Relaxed structures: Pna21 CdP2(100) on P3121 Te(10-10)

6 cells of CdP2(100) on 6 of Te(10-10), with [01-1] along [1-21-3]; the film is strained by −0.4% and −4.4% in the plane and +2.2% along its normal. The learned potential PET-MAD placed the film on the substrate, for up to three pairs of terminations. DFT then relaxed up to 6 Å on each side of the interface, with the rest of the substrate held and the rest of the film rigid, and the same atoms of each slab alone.

The strained slab of Pna21 CdP2(100) alone (48 Cd and 96 P atoms), relaxed in r2SCAN+rVV10:
144
Lattice="4.4666 5.9503 0 -17.8663 11.9007 0 0 0 32" pbc="T T F"
P -2.583 3.168 7.002
P 2.628 4.159 7.001
P -8.537 7.134 7
P -3.327 8.126 6.999
P -14.493 11.101 7.001
P -9.282 12.093 7.002
Cd -1.031 5.147 7.21
Cd 4.181 6.138 7.21
Cd -6.985 9.113 7.21
Cd -1.776 10.105 7.209
Cd -12.942 13.08 7.21
Cd -7.73 14.072 7.21
P -4.032 4.067 8.332
P 1.18 5.058 8.332
P -9.985 8.033 8.332
P -4.774 9.025 8.332
P -15.942 12 8.332
P -10.731 12.992 8.332
P -1.343 2.088 8.472
P -7.299 6.055 8.472
P -2.089 7.047 8.472
P -13.254 10.022 8.472
P -8.042 11.013 8.472
P -13.999 14.98 8.472
P -3.386 5.738 9.607
P 1.825 6.73 9.606
P -9.341 9.705 9.606
P -4.13 10.697 9.607
P -15.297 13.672 9.607
P -10.086 14.664 9.606
Cd 0.468 3.193 9.962
Cd -5.488 7.16 9.962
Cd -0.277 8.152 9.962
Cd -11.443 11.127 9.962
Cd -6.231 12.119 9.962
Cd -12.187 16.085 9.962
Cd -2.52 5.171 11.901
Cd 2.691 6.163 11.901
Cd -8.475 9.138 11.901
Cd -3.264 10.13 11.901
Cd -14.43 13.105 11.901
Cd -9.219 14.097 11.901
P -0.412 3.755 12.266
P -6.367 7.722 12.266
P -1.156 8.714 12.266
P -12.323 11.689 12.266
P -7.112 12.681 12.266
P -13.067 16.648 12.266
P -4.271 4.005 13.4
P 0.94 4.996 13.4
P -10.227 7.972 13.4
P -5.016 8.963 13.4
P -16.182 11.939 13.4
P -10.971 12.93 13.4
P -1.12 2.102 13.514
P -7.076 6.069 13.514
P -1.865 7.061 13.514
P -13.031 10.036 13.514
P -7.82 11.028 13.514
P -13.775 14.995 13.514
P 0.52 1.372 14.682
P -5.436 5.339 14.682
P -0.225 6.331 14.682
P -11.391 9.306 14.682
P -6.18 10.298 14.682
P -12.136 14.264 14.682
Cd -3.156 2.42 15.067
Cd 2.055 3.412 15.067
Cd -9.111 6.387 15.067
Cd -3.9 7.379 15.067
Cd -15.067 10.354 15.067
Cd -9.856 11.346 15.067
Cd -0.177 0.44 16.936
Cd -6.133 4.407 16.936
Cd -0.922 5.398 16.936
Cd -12.088 8.374 16.936
Cd -6.877 9.365 16.936
Cd -12.833 13.332 16.936
P -2.453 3.354 17.32
P 2.758 4.346 17.32
P -8.409 7.321 17.32
P -3.198 8.313 17.32
P -14.364 11.288 17.32
P -9.153 12.28 17.32
P -4.094 4.089 18.484
P 1.117 5.081 18.484
P -10.05 8.056 18.484
P -4.839 9.048 18.484
P -16.005 12.023 18.484
P -10.794 13.015 18.484
P -1.296 2.02 18.606
P -7.252 5.987 18.606
P -2.04 6.978 18.606
P -13.207 9.954 18.606
P -7.996 10.945 18.606
P -13.951 14.912 18.606
P -3.398 5.741 19.738
P 1.813 6.733 19.738
P -9.354 9.708 19.738
P -4.143 10.7 19.738
P -15.309 13.675 19.738
P -10.098 14.667 19.738
Cd 0.452 3.196 20.096
Cd -5.503 7.163 20.096
Cd -0.292 8.154 20.096
Cd -11.458 11.13 20.096
Cd -6.247 12.121 20.096
Cd -12.203 16.088 20.096
Cd -2.502 5.175 22.016
Cd 2.709 6.166 22.016
Cd -8.457 9.142 22.016
Cd -3.246 10.133 22.016
Cd -14.413 13.109 22.016
Cd -9.202 14.1 22.016
P -0.417 3.76 22.383
P -6.372 7.727 22.383
P -1.161 8.719 22.383
P -12.328 11.694 22.383
P -7.117 12.685 22.383
P -13.072 16.652 22.383
P -4.309 4.072 23.49
P 0.902 5.064 23.49
P -10.265 8.039 23.49
P -5.054 9.031 23.49
P -16.22 12.006 23.49
P -11.009 12.998 23.49
P -1.025 2.075 23.647
P -6.981 6.042 23.647
P -1.77 7.033 23.647
P -12.936 10.008 23.647
P -7.725 11 23.647
P -13.681 14.967 23.647
Cd -3.238 2.189 24.754
Cd 1.973 3.18 24.754
Cd -9.194 6.155 24.754
Cd -3.983 7.147 24.754
Cd -15.149 10.122 24.754
Cd -9.938 11.114 24.754
P 0.428 1.185 24.973
P -5.527 5.152 24.973
P -0.316 6.143 24.973
P -11.482 9.118 24.973
P -6.271 10.11 24.973
P -12.227 14.077 24.973
